Relaxed structures from a DFT study of interstitial H near the interface of Al2O3 on As-terminated In0.5Ga0.5As(001)

They can include metastable forms and reference structures, such as a clean host or a free molecule. Learned potentials proposed many of the starting structures, and made any amorphous part.

A periodic cell (Al116As112Ga48H9In48O162, net moment 1 μB), relaxed in HSE06:
495
Lattice="11.849 11.7451 0 -11.849 11.7451 0 -0.5169 -0.4714 31.2563" pbc="T T T"
As 4.064 4.788 0.125
As 0.954 12.443 0.229
As 7.944 13.783 0.242
As 4.164 16.447 0.193
As -3.686 7.693 0.28
As -3.714 19.435 0.285
As -1.256 4.789 0.381
H 5.268 5.68 0.378
As -10.249 13.062 0.375
As -3.357 13.585 0.376
As -1.17 16.526 0.405
H 5.266 17.479 0.38
As 0.616 6.44 0.469
H -9.196 14.149 0.477
As 0.686 18.209 0.487
As 3.472 9.331 0.606
As -8.3 9.363 0.625
As -2.158 9.597 0.659
As 9.6 9.647 0.651
In -5.828 14.479 1.282
In 5.786 8.668 1.537
In -5.974 8.7 1.556
Ga 2.682 11.446 1.606
In -0.068 14.427 1.584
In -0.19 2.837 1.742
Ga 8.479 11.698 1.725
In 5.73 14.674 1.679
Ga 2.621 5.734 1.844
Ga -8.935 11.444 1.752
Ga -3.105 11.632 1.827
Ga -2.841 5.903 1.893
In -0.089 8.548 1.893
Ga 2.65 17.433 1.905
Ga -2.82 17.599 1.884
In -0.138 20.297 1.88
As 4.14 13.037 3.017
As -7.502 13.098 2.984
As -4.453 16.024 3.014
As -4.459 4.381 3.127
As 10.062 13.035 3.134
As 4.205 7.156 3.174
As -4.516 10.129 3.232
As 7.24 10.127 3.201
As 4.225 18.928 3.159
As 1.473 4.121 3.308
As 1.443 10.088 3.313
As -1.632 13.051 3.255
As 1.44 15.823 3.282
As 1.419 21.87 3.254
As -1.662 7.243 3.526
As -1.685 18.993 3.51
In 5.677 11.643 4.643
Ga -8.902 14.437 4.635
Ga -3.106 14.54 4.58
Ga 8.7 14.554 4.604
In -6.074 17.38 4.602
Ga 2.856 8.607 4.691
In -6.093 11.647 4.654
In 11.643 11.579 4.686
Ga 2.881 14.457 4.69
In 5.737 17.461 4.699
Ga 2.845 20.374 4.66
In -0.081 5.624 4.803
Ga -3.149 8.708 4.792
Ga 8.672 8.718 4.763
In -0.145 11.553 4.773
In -0.087 17.36 4.767
As -7.674 10.147 6.121
As -10.365 13.019 6.096
As -4.462 13.081 6.111
As 7.342 13.072 6.091
As -7.621 15.933 6.145
As -4.546 18.91 6.125
As -1.786 4.203 6.167
As -4.528 7.191 6.18
As 1.494 7.161 6.193
As -1.761 10.134 6.243
As 4.166 10.135 6.158
As 10.068 10.155 6.198
As 1.502 13.017 6.181
As 4.205 15.943 6.171
As -1.787 15.964 6.161
As 1.485 18.916 6.155
In -0.124 2.742 7.582
Ga -3.143 5.72 7.628
Ga 2.842 5.669 7.61
In -0.141 8.621 7.649
In -6.102 8.685 7.636
In 5.759 8.656 7.621
Ga -9.045 11.565 7.626
Ga -3.128 11.629 7.635
Ga 8.704 11.631 7.619
In -6.045 14.493 7.641
In -0.142 14.503 7.594
Ga 2.822 17.438 7.614
Ga -3.143 17.479 7.606
In -0.152 20.378 7.611
Ga 2.825 11.565 7.678
In 5.793 14.501 7.652
As 1.44 4.233 9.067
As -4.495 4.261 9.114
As -1.772 7.175 9.109
As 4.173 7.159 9.074
As -10.414 10.104 9.097
As 1.444 10.099 9.126
As 7.357 10.142 9.081
As -4.493 10.153 9.095
As -7.669 13.036 9.102
As 4.197 13.041 9.135
As -1.741 13.066 9.087
As 10.104 13.061 9.068
As -4.492 16.014 9.101
As 1.432 15.993 9.073
As -1.776 18.937 9.089
As 4.165 18.917 9.073
Ga -3.093 2.794 10.537
In -0.189 5.67 10.55
In -12.015 11.588 10.549
Ga -9.042 14.526 10.546
Ga -3.098 14.548 10.536
In -0.199 17.432 10.544
In 5.734 5.714 10.579
Ga 2.806 8.593 10.563
Ga -3.132 8.686 10.574
Ga 8.722 8.691 10.57
In -6.069 11.59 10.603
In -0.161 11.593 10.562
In 5.797 11.58 10.612
Ga 2.805 14.539 10.551
In 5.726 17.465 10.577
Ga 2.794 20.349 10.555
As 1.389 7.139 12.014
As -4.53 7.206 12.017
As -7.647 10.043 12.002
As 4.211 10.038 12.007
As -10.448 13.105 11.998
As -4.464 13.127 12.024
As 1.406 13.112 12.005
As 7.395 13.121 12.03
As 1.384 18.892 12.011
As -4.525 18.954 12.015
As -1.744 4.193 12.062
As 4.15 4.232 12.064
As -1.749 10.153 12.053
As 10.102 10.155 12.052
As -1.746 15.947 12.058
As 4.149 15.984 12.069
Ga -9.039 11.577 13.321
Ga 2.817 11.578 13.322
Ga -3.175 5.695 13.417
Ga -3.173 17.444 13.419
Ga 2.697 5.653 13.507
In -0.164 8.637 13.5
Ga -3.071 11.712 13.498
Ga 8.786 11.71 13.506
In 5.814 14.565 13.549
Ga 2.692 17.404 13.506
In -0.166 20.384 13.504
In -0.144 2.77 13.611
In -6.081 8.627 13.596
In 5.775 8.624 13.602
In -0.148 14.523 13.608
In -6.036 14.567 13.551
As -10.413 10.232 14.826
As 1.439 10.232 14.823
As -7.691 12.989 14.802
As 4.162 12.989 14.806
As -1.858 7.138 14.871
As 4.029 7.116 14.948
As -4.432 10.254 14.899
As 7.424 10.252 14.903
As -1.856 18.882 14.876
As 4.027 18.863 14.947
As -4.529 4.402 15.057
As -4.528 16.148 15.057
As -1.696 1.33 15.16
As 1.401 4.229 15.153
As -1.701 13.077 15.153
As 1.4 15.976 15.154
Ga -3.051 8.769 16.315
Ga 8.802 8.767 16.322
Ga -8.991 8.854 16.293
Ga 2.86 8.855 16.294
In -6.212 11.535 16.372
In 5.644 11.535 16.374
Ga -9.052 14.258 16.43
Ga 2.794 14.258 16.431
Ga -3.134 2.929 16.472
In -0.311 5.783 16.482
Ga -3.136 14.672 16.472
In -0.312 17.525 16.489
In 5.531 5.71 16.578
In -11.917 11.5 16.621
In -0.07 11.504 16.613
In 5.529 17.457 16.578
As -5.266 7.974 17.512
As 0.749 7.979 17.502
As 6.587 7.969 17.513
As 0.753 19.72 17.504
H -3.415 12.073 17.742
H 8.439 12.074 17.741
As -9.71 12.306 17.795
As 2.134 12.307 17.796
As -4.525 13.107 17.762
As 7.329 13.108 17.763
As -7.267 15.251 17.774
As 4.574 15.256 17.779
As -1.195 9.463 17.922
As -7.157 9.593 17.868
As 4.699 9.591 17.869
As -1.19 21.203 17.928
As -1.861 4.518 18.246
As -1.863 16.262 18.253
H 1.066 7.68 18.952
H 1.074 19.424 18.954
Al 3.009 3.961 19.439
Al 3.001 15.714 19.444
O 1.409 4.668 19.743
O -2.257 11.522 19.744
O 9.603 11.507 19.741
O -4.972 5.918 19.831
O 1.4 16.421 19.756
O -4.969 17.651 19.83
Al -0.164 3.749 19.854
Al -4.94 7.861 19.908
Al 6.918 7.852 19.908
Al -0.174 15.503 19.87
O -0.003 1.961 19.964
Al -3.216 5.734 19.972
O -0.015 13.717 19.961
Al -3.217 17.462 19.987
Al -10.278 12.797 20.084
Al 1.555 12.805 20.082
O -4.916 9.632 20.196
O 6.944 9.623 20.189
Al -4.39 13.497 20.186
Al 7.466 13.493 20.188
O -7.337 12.112 20.315
O 4.525 12.115 20.308
O -3.082 7.508 20.399
O -3.077 19.237 20.407
Al -1.449 1.053 20.497
O -2.715 2.338 20.518
Al -3.529 10.692 20.519
Al 8.331 10.678 20.518
Al -1.459 12.812 20.504
O -2.73 14.095 20.525
O 3.82 5.177 20.555
Al -6.234 10.835 20.624
Al 5.624 10.832 20.607
O 3.815 16.929 20.559
Al 4.504 13.73 20.74
O -9.106 14.256 20.665
O 2.739 14.257 20.663
O 6.106 14.55 20.701
O -5.748 14.552 20.707
Al -7.346 13.725 20.753
Al -6.379 5.765 20.875
Al 5.474 5.758 20.874
O -4.738 11.927 20.948
O 7.124 11.918 20.943
Al 2.13 5.855 21.031
Al 2.123 17.602 21.044
O -6.406 7.53 21.087
O 5.452 7.524 21.081
O -10.713 11.625 21.287
O 1.104 11.639 21.284
O 2.634 7.536 21.394
O 2.623 19.28 21.412
O -0.705 3.875 21.576
O -3.102 4.977 21.599
O 0.392 6.402 21.571
O -0.707 15.613 21.599
O -3.114 16.712 21.618
O 0.381 18.141 21.603
Al -2.026 8.277 21.662
Al -2.015 19.999 21.667
O -0.326 8.901 21.841
O -2.729 9.907 21.886
O 9.131 9.884 21.881
O -0.317 20.64 21.859
Al -2.514 3.338 22.002
Al -7.716 8.333 22.009
Al 4.143 8.33 21.998
O 4.729 10.049 22
O -7.13 10.052 22.018
Al -2.528 15.072 22.025
O -1.345 0.736 22.274
O -1.369 12.516 22.284
O -5.607 5.139 22.397
Al 1.075 7.868 22.365
Al 0.616 10.415 22.371
O -5.617 16.885 22.404
Al 1.071 19.599 22.402
Al 0.639 22.15 22.372
O 1.981 4.771 22.484
O -7.431 14.408 22.492
O 4.42 14.419 22.483
Al -5.672 15.084 22.459
Al 6.181 15.084 22.45
O 1.988 16.523 22.496
Al 0.183 5.006 22.603
O 7.796 14.309 22.638
Al 0.187 16.738 22.632
Al 2.712 3.203 22.698
O -4.064 14.303 22.665
Al 2.714 14.952 22.7
Al -3.926 5.909 22.914
Al -3.937 17.652 22.932
O -2.594 7.196 22.983
O -9.939 9.398 23.049
O 1.907 9.413 23.019
O -2.573 18.917 22.992
Al -2.148 10.885 23.239
Al 9.733 10.858 23.226
Al -0.433 1.852 23.313
O 1.242 2.433 23.282
Al -0.438 13.621 23.321
O 1.239 14.197 23.282
Al -7.074 10.988 23.587
Al 4.785 10.995 23.56
O -1.747 3.001 23.654
O -7.755 7.733 23.714
O 4.101 7.732 23.703
O 5.888 12.507 23.738
O -1.759 14.761 23.678
O -0.469 10.751 23.822
O -5.975 12.495 23.784
O -0.439 22.484 23.833
O 8.469 11.783 24.011
Al 7.466 13.241 24.008
O 1.235 7.295 24.053
O -3.397 11.814 24.05
O -8.325 12.271 24.118
O 3.534 12.278 24.096
Al -4.416 13.267 24.064
O 1.238 19.025 24.094
O -4.777 7.055 24.224
O 7.085 7.084 24.216
O -0.428 5.191 24.281
O -5.737 14.897 24.309
O 6.122 14.906 24.303
O -0.413 16.922 24.317
O -3.532 4.865 24.373
O -5.743 10.011 24.374
O 6.121 10.03 24.355
Al -7.223 13.701 24.447
Al 4.633 13.702 24.418
O -3.552 16.615 24.404
Al 2.569 8.576 24.535
O -2.841 9.473 24.516
O 9.043 9.456 24.52
O 3.222 3.317 24.595
Al -3.078 7.75 24.611
Al -9.276 8.557 24.561
O 3.225 15.057 24.592
Al -3.05 19.478 24.619
Al -6.469 7.187 24.776
Al 5.391 7.189 24.769
O 3.753 9.985 24.825
Al -1.891 4.288 24.874
O -8.114 9.977 24.856
Al 7.699 10.462 24.946
Al -1.9 16.048 24.897
O -0.026 1.415 24.992
Al -4.173 10.483 24.968
O -0.012 13.172 24.988
Al -5.171 4.645 25.088
Al -5.176 16.35 25.131
Al 1.523 2.422 25.167
Al 1.536 14.162 25.178
O 5.122 5.483 25.268
Al 0.817 6.076 25.283
O 5.109 17.227 25.251
Al 0.828 17.8 25.33
Al -11.978 11.483 25.401
Al -0.139 11.498 25.391
Al 3.011 11.468 25.646
Al -8.841 11.467 25.671
Al 3.585 4.64 25.785
O 7.888 13.414 25.805
Al 3.599 16.362 25.793
O 2.479 5.939 25.9
O 1.345 10.777 25.925
O -4.017 13.409 25.882
O 2.496 17.666 25.943
O -2.328 7.025 25.959
Al -6.554 9.849 25.994
Al 5.302 9.861 25.966
O -10.512 10.787 26.021
O -2.281 18.748 25.96
O 0.965 3.743 26.166
O -9.402 13.082 26.247
O 4.935 13.735 26.245
O 1.001 15.474 26.205
O -6.539 8.088 26.305
O 5.32 8.107 26.29
O 2.203 8.47 26.285
O 2.458 13.072 26.255
O -6.92 13.776 26.284
O 2.208 20.194 26.317
O -1.992 3.456 26.427
O -2.007 15.208 26.442
O -1.531 11.833 26.474
O 10.33 11.804 26.488
Al -2.335 1.676 26.596
O -4.778 10.264 26.6
O 7.099 10.256 26.581
Al -2.368 13.428 26.619
Al 6.546 14.093 26.749
O 6.819 15.852 26.736
O 0.28 6.731 26.844
O 4.406 11.129 26.849
O -5.031 15.834 26.782
O -7.438 11.145 26.853
Al -5.323 14.078 26.894
O 0.304 18.448 26.909
Al -1.259 7.569 27.2
O -0.724 9.274 27.238
Al -1.252 19.295 27.239
Al 1.117 9.585 27.318
O -0.699 21.001 27.275
O 3.419 3.901 27.435
Al 2.125 7.019 27.43
O 3.509 15.608 27.438
Al 1.132 21.286 27.356
Al -8.386 13.834 27.497
Al 3.492 13.789 27.516
Al 2.155 18.732 27.47
Al 1.11 3.722 27.908
Al -6.634 7.621 28.039
Al 5.197 7.645 28.022
Al -1.247 10.842 27.97
Al 10.598 10.822 27.982
Al 1.104 15.413 27.951
O 3.808 6.583 28.198
Al 7.671 10.029 28.247
Al -2.157 3.719 28.283
Al -5.088 4.844 28.337
Al -4.2 10.061 28.269
Al -2.178 15.478 28.303
O 3.835 18.283 28.257
O -2.484 1.946 28.361
O -5.263 6.575 28.419
O 6.581 6.618 28.416
O -3.526 8.502 28.435
O 8.4 8.489 28.396
O 0.441 11.143 28.36
O -2.528 13.717 28.369
O 6.886 13.789 28.419
Al -5.116 16.627 28.355
O 1.791 2.157 28.547
O -11.46 11.133 28.508
O -0.498 4.134 28.642
O 1.642 5.371 28.638
O 1.755 8.474 28.625
Al 4.736 11.224 28.615
Al -7.112 11.275 28.611
O -5.016 13.841 28.603
O 1.838 13.882 28.59
O -0.503 15.862 28.646
O -3.381 4.92 28.744
O -7.135 9.172 28.747
O -2.826 11.141 28.678
O 9.03 11.127 28.711
O 1.688 17.033 28.693
O 1.786 20.196 28.666
O -1.521 6.791 28.794
O 4.699 9.187 28.753
O -3.403 16.689 28.764
O -1.506 18.512 28.83
O -7.469 13.119 28.859
O 4.441 13.09 28.881
Al 3.573 4.977 28.962
O -5.337 11.231 29.011
O 6.532 11.193 28.987
Al 3.617 16.638 28.961
Al -3.424 6.878 29.08
O -8.892 11.041 29.125
Al -3.415 18.622 29.097
O 2.964 11.048 29.156
Al 7.973 12.561 29.185
O 5.423 15.848 29.201
O -6.508 15.932 29.156
Al -0.098 5.767 29.303
Al -10.278 12.233 29.258
Al 1.539 12.208 29.332
Al -3.854 12.578 29.271
Al -0.085 17.477 29.33
Al -8.76 9.288 29.561
Al 3.048 9.287 29.553
Al 5.648 14.106 29.686
Al -6.375 14.211 29.761
H -2.321 9.405 30.482
H -2.369 21.142 30.47

A periodic cell (Al116As112Ga48H9In48O162, charge -1), relaxed in HSE06:
495
Lattice="11.849 11.7451 0 -11.849 11.7451 0 -0.5169 -0.4714 31.2563" pbc="T T T"
As 3.953 4.746 0.028
As 0.973 12.39 0.23
As 7.948 13.767 0.246
As 4.164 16.424 0.196
As -3.673 7.647 0.289
As -3.693 19.424 0.298
As -1.275 4.735 0.383
H 5.267 5.409 0.387
As -10.219 13.039 0.386
As -2.998 13.451 0.387
As -1.131 16.554 0.409
H 5.265 17.456 0.385
As 0.58 6.399 0.463
H -9.179 14.144 0.461
As 0.727 18.221 0.501
As 3.488 9.32 0.595
As -8.262 9.362 0.627
As -2.139 9.539 0.674
As 9.621 9.638 0.658
In -5.445 14.309 1.141
In 5.798 8.637 1.522
In -0.209 14.329 1.52
In -5.941 8.684 1.561
Ga 2.708 11.431 1.608
In -0.156 2.811 1.742
Ga 8.495 11.68 1.736
In 5.736 14.651 1.683
Ga 2.629 5.721 1.774
Ga -8.859 11.454 1.764
Ga -2.833 5.864 1.903
In -0.071 8.51 1.892
Ga -2.993 11.585 1.885
Ga 2.654 17.387 1.935
Ga -2.784 17.587 1.905
In -0.104 20.305 1.888
As -7.383 13.107 2.932
As 4.153 13.018 3.03
As -4.385 15.967 3.002
As -4.454 4.353 3.139
As 4.223 7.118 3.149
As 10.084 13.017 3.139
As 7.25 10.102 3.199
As 1.402 15.751 3.24
As 4.238 18.907 3.157
As 1.516 4.106 3.289
As -4.483 10.103 3.25
As 1.467 10.054 3.313
As 1.465 21.872 3.252
As -1.583 13.006 3.379
As -1.644 7.204 3.533
As -1.645 18.991 3.518
In -6.081 11.629 4.645
In 5.696 11.621 4.645
Ga -8.832 14.403 4.58
Ga -3.069 14.527 4.624
Ga 8.719 14.53 4.606
In -6.041 17.332 4.554
Ga 2.887 8.572 4.676
Ga 2.875 14.453 4.677
In 5.746 17.445 4.704
Ga 2.865 20.357 4.661
In -0.175 23.307 4.685
In -0.047 5.586 4.792
Ga -3.129 8.674 4.797
Ga 8.69 8.701 4.76
In -0.085 11.499 4.835
In -0.054 17.326 4.75
As -7.649 10.124 6.125
As -10.323 13.011 6.075
As -4.447 13.051 6.123
As 7.359 13.05 6.096
As -7.591 15.91 6.126
As -4.53 18.877 6.106
As -1.762 4.18 6.167
As 1.519 7.134 6.187
As -4.51 7.162 6.189
As 4.185 10.108 6.157
As 10.087 10.141 6.196
As 1.545 13 6.208
As 4.211 15.925 6.17
As -1.753 15.964 6.186
As 1.501 18.894 6.151
As -1.741 10.089 6.266
In -0.092 2.717 7.567
Ga 2.871 5.643 7.594
Ga -3.122 5.694 7.629
In 5.783 8.625 7.606
In -6.082 8.663 7.637
Ga -9.026 11.548 7.614
Ga -3.109 11.605 7.637
Ga 8.724 11.613 7.619
In -6.027 14.473 7.637
In -0.118 14.482 7.6
In 5.804 14.483 7.646
Ga 2.837 17.422 7.614
Ga -3.123 17.471 7.608
In -0.135 20.359 7.603
In -0.115 8.581 7.656
Ga 2.861 11.542 7.69
As -4.48 4.238 9.114
As 1.463 4.213 9.061
As -1.754 7.147 9.119
As 4.192 7.137 9.069
As -10.398 10.088 9.091
As -4.475 10.131 9.101
As 1.464 10.076 9.129
As 7.374 10.119 9.077
As -7.655 13.02 9.101
As -1.724 13.046 9.09
As 4.222 13.024 9.148
As 10.127 13.047 9.064
As -4.475 15.998 9.1
As 1.451 15.976 9.08
As -1.76 18.929 9.094
As 4.18 18.899 9.077
Ga -3.075 2.775 10.534
In -0.167 5.643 10.548
In -11.998 11.569 10.544
Ga -9.026 14.508 10.543
Ga -3.083 14.532 10.531
In -0.185 17.416 10.541
Ga 2.826 8.572 10.56
Ga -3.116 8.666 10.574
Ga 8.738 8.678 10.571
In -6.055 11.574 10.598
In -0.143 11.572 10.559
In 5.821 11.558 10.613
Ga 2.822 14.523 10.555
In -6.098 17.441 10.575
In 5.741 17.446 10.575
Ga 2.808 20.334 10.552
As 1.405 7.12 12.013
As -4.518 7.189 12.018
As -7.636 10.031 12.002
As 4.227 10.022 12.008
As -10.436 13.091 11.999
As -4.451 13.113 12.022
As 1.419 13.095 12.007
As 7.413 13.105 12.032
As -4.513 18.94 12.015
As 1.396 18.878 12.011
As -1.73 4.175 12.064
As 4.163 4.218 12.064
As -1.735 10.138 12.053
As 10.116 10.145 12.054
As -1.735 15.933 12.058
As 4.163 15.97 12.073
Ga -9.028 11.564 13.321
Ga 2.83 11.562 13.32
Ga -3.162 5.68 13.415
Ga -3.162 17.43 13.417
Ga 2.71 5.638 13.507
In -0.15 8.622 13.495
Ga -3.06 11.698 13.494
Ga 8.802 11.699 13.509
In 5.827 14.549 13.547
In -6.024 14.553 13.548
Ga 2.702 17.39 13.505
In -0.155 20.37 13.501
In -0.133 2.754 13.612
In -6.071 8.613 13.592
In 5.788 8.61 13.601
In -0.138 14.508 13.606
As -10.406 10.221 14.824
As 1.448 10.219 14.821
As -7.683 12.98 14.802
As 4.17 12.978 14.807
As -1.849 7.127 14.868
As 4.038 7.105 14.949
As -4.423 10.243 14.896
As 7.436 10.241 14.904
As -1.847 18.871 14.876
As 4.035 18.852 14.945
As -4.521 4.391 15.056
As -4.52 16.137 15.057
As -1.688 1.321 15.167
As 1.41 4.217 15.155
As -1.695 13.067 15.154
As 1.406 15.964 15.154
Ga -8.983 8.844 16.286
Ga -3.043 8.759 16.312
Ga 2.868 8.845 16.291
Ga 8.812 8.756 16.322
In -6.203 11.525 16.37
In 5.654 11.524 16.372
Ga -9.045 14.247 16.43
Ga 2.799 14.245 16.431
Ga -3.129 2.923 16.474
In -0.305 5.774 16.48
Ga -3.132 14.663 16.474
In -0.306 17.515 16.489
In 5.539 5.7 16.578
In -11.909 11.489 16.621
In -0.064 11.493 16.609
In 5.537 17.448 16.577
As -5.262 7.969 17.511
As 0.754 7.971 17.501
As 6.594 7.962 17.512
As 0.761 19.709 17.503
H 8.441 12.072 17.748
H -3.412 12.068 17.751
As -9.705 12.297 17.797
As 2.134 12.298 17.8
As -4.523 13.1 17.765
As 7.33 13.104 17.764
As -7.264 15.246 17.777
As 4.571 15.253 17.782
As -1.19 9.455 17.919
As -7.156 9.586 17.862
As 4.704 9.583 17.866
As -1.181 21.192 17.93
As -1.867 4.522 18.245
As -1.867 16.264 18.255
H 1.07 7.672 18.952
H 1.085 19.414 18.953
Al 3.006 3.962 19.434
Al 2.995 15.719 19.442
O 1.405 4.67 19.732
O -2.256 11.525 19.749
O 9.605 11.506 19.738
Al -0.169 3.752 19.847
O -4.978 5.927 19.833
O 1.395 16.427 19.755
O -4.972 17.652 19.83
Al -4.946 7.87 19.909
Al 6.917 7.853 19.907
Al -0.18 15.509 19.873
O -0.008 1.964 19.957
Al -3.221 5.743 19.973
O -0.022 13.723 19.958
Al -3.22 17.463 19.992
Al -10.282 12.801 20.08
Al 1.546 12.81 20.081
O -4.921 9.642 20.196
O 6.943 9.626 20.185
Al -4.396 13.503 20.19
Al 7.46 13.496 20.189
O -7.335 12.118 20.315
O 4.527 12.119 20.306
O -3.088 7.519 20.398
O -3.08 19.239 20.409
Al -1.453 1.056 20.493
O -2.72 2.34 20.515
O 3.814 5.183 20.549
Al -3.532 10.699 20.522
Al 8.331 10.68 20.516
Al -1.463 12.818 20.51
O -2.737 14.101 20.53
Al -6.233 10.845 20.638
Al 5.624 10.835 20.606
O 3.809 16.938 20.553
Al 4.496 13.735 20.734
O -9.112 14.258 20.654
O 2.733 14.26 20.65
O -5.752 14.557 20.71
O 6.1 14.552 20.697
Al -7.352 13.732 20.753
Al -6.386 5.774 20.874
Al 5.469 5.762 20.872
O 7.125 11.919 20.942
Al 2.125 5.861 21.021
O -4.738 11.934 20.957
Al 2.117 17.611 21.04
O -6.414 7.54 21.087
O 5.448 7.528 21.075
O -10.718 11.63 21.284
O 1.088 11.647 21.285
O 2.63 7.543 21.384
O 2.617 19.289 21.408
O -0.713 3.882 21.566
O -3.109 4.986 21.599
O 0.386 6.412 21.551
O -0.712 15.62 21.601
O -3.122 16.716 21.624
O 0.377 18.147 21.604
Al -2.036 8.288 21.665
Al -2.018 20 21.67
O -0.336 8.908 21.834
O -2.739 9.917 21.893
O 9.127 9.886 21.88
O -0.321 20.646 21.858
Al -2.522 3.344 21.996
Al -7.724 8.343 22.012
Al 4.14 8.334 21.993
O -7.133 10.062 22.026
O 4.725 10.052 21.996
Al -2.538 15.075 22.032
O -1.348 0.738 22.269
Al 1.069 7.877 22.35
O -1.379 12.53 22.289
O -5.616 5.143 22.392
Al -11.215 10.413 22.372
Al 0.599 10.423 22.374
Al 6.173 15.089 22.447
O -5.626 16.891 22.402
Al 1.067 19.607 22.4
O 1.968 4.779 22.474
O -7.442 14.42 22.487
O 4.411 14.429 22.475
Al -5.681 15.091 22.462
O 1.988 16.537 22.495
Al 0.17 5.02 22.588
O 7.789 14.315 22.633
Al 0.185 16.744 22.634
Al 2.705 3.215 22.706
O -4.072 14.309 22.674
Al 2.712 14.967 22.712
Al -3.937 5.917 22.916
Al -3.948 17.657 22.939
O -2.607 7.208 22.984
O -9.941 9.407 23.045
O 1.897 9.421 23.011
O -2.575 18.92 22.994
Al 9.728 10.859 23.227
Al -0.442 1.856 23.309
O 1.232 2.44 23.277
Al -2.171 10.894 23.254
Al -0.443 13.634 23.321
O 1.231 14.217 23.279
O -1.756 3.005 23.645
Al -7.083 10.998 23.599
Al 4.777 11.002 23.556
O -7.766 7.741 23.714
O 4.096 7.734 23.696
O 5.88 12.516 23.727
O -1.764 14.774 23.682
O -0.487 10.753 23.824
O -5.989 12.507 23.793
O -0.443 22.491 23.833
O 1.227 7.296 24.03
O 8.464 11.79 24.006
Al 7.458 13.247 24.005
O -3.411 11.835 24.067
O -8.335 12.282 24.121
O 3.527 12.285 24.092
Al -4.437 13.285 24.084
O 1.231 19.038 24.092
O -4.794 7.066 24.209
O 7.08 7.099 24.207
O -0.452 5.205 24.259
O -5.748 14.904 24.308
O 6.115 14.909 24.298
O -0.416 16.931 24.319
O -3.544 4.871 24.373
O -5.755 10.025 24.387
O 6.118 10.044 24.35
Al 4.628 13.706 24.421
O -3.564 16.623 24.411
Al 2.558 8.579 24.526
O -2.865 9.492 24.518
O 9.04 9.463 24.515
Al -7.236 13.714 24.462
O 3.21 3.333 24.59
Al -3.105 7.769 24.608
Al -9.285 8.569 24.565
O 3.222 15.063 24.592
Al -3.054 19.485 24.62
Al -6.48 7.191 24.774
Al 5.386 7.19 24.765
O 3.746 9.99 24.815
Al -1.9 4.29 24.869
O -8.127 9.987 24.862
Al 7.696 10.47 24.944
Al -1.907 16.06 24.902
O -0.04 1.422 24.989
Al -4.191 10.505 24.989
O -0.006 13.174 24.977
Al -5.179 4.642 25.093
Al 1.503 2.439 25.162
Al 1.531 14.164 25.18
Al -5.182 16.341 25.151
O 5.102 17.229 25.25
O 5.12 5.487 25.276
Al 0.804 6.076 25.261
Al 0.82 17.818 25.33
Al -11.984 11.49 25.402
Al -0.153 11.507 25.391
Al 3.004 11.471 25.642
Al -8.852 11.481 25.675
Al 3.571 4.656 25.787
O 7.878 13.412 25.804
Al 3.591 16.367 25.799
O 2.467 5.958 25.874
O 1.335 10.789 25.917
O -4.057 13.413 25.909
O 2.486 17.67 25.941
O -2.374 7.048 25.965
Al -6.569 9.855 26.009
Al 5.298 9.868 25.958
O -10.519 10.795 26.023
O -2.284 18.755 25.96
O 0.935 3.772 26.139
O -9.419 13.101 26.235
O 4.93 13.737 26.245
O 0.995 15.472 26.208
O -6.549 8.089 26.301
O 5.319 8.116 26.279
O 2.184 8.486 26.272
O 2.457 13.076 26.253
O -6.941 13.816 26.297
O 2.2 20.199 26.32
O -2.003 3.457 26.421
O -2.023 15.216 26.44
O 10.322 11.806 26.487
O -1.547 11.856 26.466
Al -2.344 1.678 26.595
O -4.802 10.271 26.615
O 7.099 10.255 26.577
Al -2.403 13.438 26.63
O 6.812 15.847 26.738
O 0.254 6.758 26.795
O 4.404 11.135 26.839
Al 6.54 14.089 26.757
O -5.031 15.834 26.8
O -7.448 11.166 26.852
O 0.297 18.459 26.906
Al -5.35 14.084 26.954
Al -1.275 7.583 27.181
O -0.747 9.291 27.222
Al -1.26 19.299 27.248
Al 1.097 9.601 27.309
O -0.703 21.005 27.279
O 3.345 3.926 27.435
Al 2.095 7.032 27.414
O 3.505 15.608 27.439
Al 1.128 21.295 27.366
Al 3.483 13.79 27.521
Al -8.425 13.861 27.499
Al 2.144 18.735 27.477
Al 1.109 3.757 27.887
Al -6.639 7.618 28.036
Al 5.185 7.657 28.012
Al 10.594 10.826 27.984
Al -1.273 10.857 27.961
Al 1.091 15.414 27.953
O 3.786 6.613 28.159
Al 7.67 10.027 28.244
Al -2.16 3.718 28.286
Al -5.091 4.839 28.34
Al -4.232 10.077 28.291
O 0.419 11.16 28.344
Al -2.196 15.492 28.305
O 3.828 18.28 28.255
O -2.491 1.946 28.358
O -5.271 6.568 28.411
O 6.57 6.638 28.418
O 8.411 8.49 28.391
O -2.561 13.739 28.369
O 6.879 13.788 28.427
Al -5.135 16.643 28.367
O 1.748 2.167 28.528
O -3.572 8.516 28.468
O -11.465 11.138 28.506
O -0.504 4.148 28.631
O 1.598 5.436 28.596
O 1.73 8.489 28.613
Al 4.727 11.219 28.609
Al -7.132 11.319 28.613
O 1.829 13.883 28.59
O -0.516 15.863 28.643
O -3.385 4.919 28.741
O -7.138 9.17 28.73
O 4.687 9.199 28.741
O 9.025 11.128 28.711
O -2.854 11.157 28.652
O -5.058 13.862 28.669
O 1.678 17.031 28.696
O 1.786 20.201 28.671
O -1.537 6.807 28.776
O -7.513 13.144 28.845
O -3.417 16.706 28.771
O -1.505 18.512 28.838
O 4.436 13.087 28.881
Al 3.542 5.034 28.969
O 6.527 11.189 28.98
O -5.365 11.254 29.032
Al 3.609 16.636 28.964
Al -3.438 6.884 29.079
O -8.902 11.044 29.121
O 2.948 11.049 29.136
O -6.556 15.97 29.119
Al -3.418 18.627 29.108
Al 7.966 12.557 29.189
O 5.417 15.845 29.202
Al -0.12 5.783 29.301
Al -10.288 12.245 29.261
Al 1.524 12.205 29.33
Al -3.873 12.595 29.306
Al -0.097 17.468 29.356
Al 3.03 9.289 29.542
Al -8.751 9.292 29.56
Al 5.638 14.104 29.695
Al -6.478 14.268 29.805
H -2.315 9.378 30.5
H -2.352 21.137 30.476
